Relaxed surfaces of LiSnN (P63mc)

Miller indices refer to the conventional cell with roughly a = 3.2 Å, c = 9.6 Å. A slab's termination, or an adsorbate's site, needn't be the most stable one. Unless it was free, the lattice is the bulk crystal's, which may come from another functional.

A (10-11) slab (10 Li, 10 N and 10 Sn atoms), relaxed in r2SCAN+rVV10 with the first 10 atoms held:
30
Lattice="3.2355 0 0 1.6178 10.2861 0 0 0 27.4886" pbc="T T F"
N 3.236 4.815 11.499
Li 1.618 3.45 12.083
Sn 3.236 0.648 12.26
Li 3.236 8.466 12.532
Sn 3.236 5.41 13.608
N 1.618 9.322 13.745
N 1.618 4.052 14.195
Li 3.236 2.686 14.779
Sn 3.236 10.171 14.956
Li 1.618 7.702 15.228
Li 3.236 9.387 7.493
Sn 3.235 5.99 7.588
N 1.618 10.117 8.395
N 1.617 5.255 8.779
Sn 1.618 0.989 9.25
Li 3.235 3.853 9.599
Li 1.618 9.082 10.142
Sn 1.618 6.11 10.802
N 3.236 10.024 11.112
Sn 1.617 4.636 16.31
N 3.235 8.572 16.417
N 3.235 3.33 16.872
Li 1.617 1.989 17.354
Li 3.233 6.798 17.396
Sn 1.617 9.121 17.829
N 1.614 7.189 18.744
Sn 3.234 3.646 19.14
N 1.615 2.306 19.379
Li 3.232 1.116 19.717
Sn 3.233 6.662 20.119

A (10-11) slab (10 Li, 10 N and 10 Sn atoms), relaxed in r2SCAN+rVV10 with the first 10 atoms held:
30
Lattice="3.2355 0 0 1.6178 10.2861 0 0 0 27.4886" pbc="T T F"
N 3.236 4.815 11.499
Li 1.618 3.45 12.083
Sn 3.236 0.648 12.26
Li 3.236 8.466 12.532
Sn 3.236 5.41 13.608
N 1.618 9.322 13.745
N 1.618 4.052 14.195
Li 3.236 2.686 14.779
Sn 3.236 10.171 14.956
Li 1.618 7.702 15.228
Li 3.236 9.361 7.496
Sn 3.236 6.087 7.655
N 1.618 10.096 8.396
N 1.618 5.275 8.781
Sn 1.618 0.976 9.242
Li 3.235 3.868 9.581
Li 1.618 9.074 10.145
Sn 1.618 6.121 10.813
N 3.236 10.025 11.113
Sn 1.618 4.635 16.31
N 3.235 8.572 16.419
N 3.235 3.33 16.874
Li 1.617 1.986 17.355
Li 3.235 6.796 17.391
Sn 1.618 9.118 17.831
N 1.618 7.181 18.741
Sn 3.235 3.642 19.142
N 1.618 2.302 19.38
Li 3.235 1.111 19.717
Sn 3.235 6.654 20.116

A (10-10) slab (10 Li, 10 N and 10 Sn atoms), relaxed in r2SCAN+rVV10 with the first 12 atoms held:
30
Lattice="3.2355 0 0 0 9.8971 0 0 0 28.2901" pbc="T T F"
N 1.618 1.114 11.81
Li 1.618 4.908 11.81
Sn 0 2.261 12.744
Sn 0 7.209 12.744
N 1.618 6.062 13.678
Li 1.618 9.856 13.678
N 0 1.114 14.612
Li 0 4.908 14.612
Sn 1.618 2.261 15.546
Sn 1.618 7.209 15.546
N 0 6.062 16.48
Li 0 9.856 16.48
Sn 0 5.328 6.752
N 1.618 5.513 8.101
Li 1.618 9.653 8.548
N 0 0.768 9.147
Li 0 4.497 9.501
Sn 1.618 6.978 9.743
Sn 1.618 2.02 9.764
N 0 5.996 10.869
Li 0 9.89 11.047
Li 1.618 4.941 17.244
N 1.618 1.048 17.421
Sn 0 2.03 18.548
Sn 0 6.969 18.526
Li 1.618 9.445 18.789
N 1.618 5.716 19.143
Li 0 4.705 19.742
N 0 0.565 20.189
Sn 1.618 0.38 21.539

A (10-12) slab (10 Li, 10 N and 10 Sn atoms), relaxed in r2SCAN+rVV10 with the first 11 atoms held:
30
Lattice="3.2355 0 0 0 11.3735 0 0 0 26.7927" pbc="T T F"
Li 1.618 8.116 12.017
Sn 1.618 4.893 12.338
Sn 0 10.579 12.338
N 0 3.435 12.586
Li 1.618 1.969 12.829
N 0 8.661 13.398
Li 0 6.736 14.455
Sn 0 3.512 14.776
Sn 1.618 9.199 14.776
N 1.618 2.054 15.024
Li 0 0.589 15.268
Sn 1.618 6.578 6.561
Li 1.618 10.058 7.366
N 0 5.516 7.567
Li 1.618 4.275 8.158
N 0 10.657 8.364
Sn 1.618 0.238 9.437
Sn 0 6.092 9.701
Li 0 9.27 9.832
N 1.618 4.668 10.129
Li 0 3.175 10.546
N 1.618 9.971 10.994
N 1.618 7.29 15.785
Li 1.618 5.392 16.36
N 0 0.56 17.34
Sn 1.618 1.9 17.306
Sn 0 7.579 17.301
Li 1.618 10.633 17.598
N 0 5.473 17.784
Sn 1.618 4.611 18.959
